Relaxed crystal structures

PbScO2 (R-3m), relaxed in r2SCAN:
{"group": "R-3m", "cell": {"a": 3.241, "c": 20.717}, "sites": [["Sc", "3a", 0, 0, 0], ["Pb", "3b", 0, 0, 0.5], ["O", "6c", 0, 0, 0.3833]]}

PbYO2 (R-3m), relaxed in r2SCAN:
{"group": "R-3m", "cell": {"a": 3.466, "c": 21.09}, "sites": [["Y", "3a", 0, 0, 0], ["Pb", "3b", 0, 0, 0.5], ["O", "6c", 0, 0, 0.3853]]}

BiScO2 (R-3m), relaxed in r2SCAN:
{"group": "R-3m", "cell": {"a": 3.293, "c": 20.391}, "sites": [["Sc", "3a", 0, 0, 0], ["Bi", "3b", 0, 0, 0.5], ["O", "6c", 0, 0, 0.3828]]}

PbLuO2 (R-3m), relaxed in r2SCAN:
{"group": "R-3m", "cell": {"a": 3.385, "c": 21.031}, "sites": [["Lu", "3a", 0, 0, 0], ["Pb", "3b", 0, 0, 0.5], ["O", "6c", 0, 0, 0.3848]]}

ScSbO2 (R-3m), relaxed in r2SCAN:
{"group": "R-3m", "cell": {"a": 3.25, "c": 19.865}, "sites": [["Sc", "3a", 0, 0, 0], ["Sb", "3b", 0, 0, 0.5], ["O", "6c", 0, 0, 0.3848]]}

NaNbO2 (R-3m), relaxed in PBEsol:
{"group": "R-3m", "cell": {"a": 2.924, "c": 17.542}, "sites": [["Na", "3a", 0, 0, 0], ["Nb", "3b", 0, 0, 0.5], ["O", "6c", 0, 0, 0.2432]]}

NaTcO2 (R-3m), relaxed in r2SCAN:
{"group": "R-3m", "cell": {"a": 3.06, "c": 16.174}, "sites": [["Na", "3a", 0, 0, 0], ["Tc", "3b", 0, 0, 0.5], ["O", "6c", 0, 0, 0.238]]}
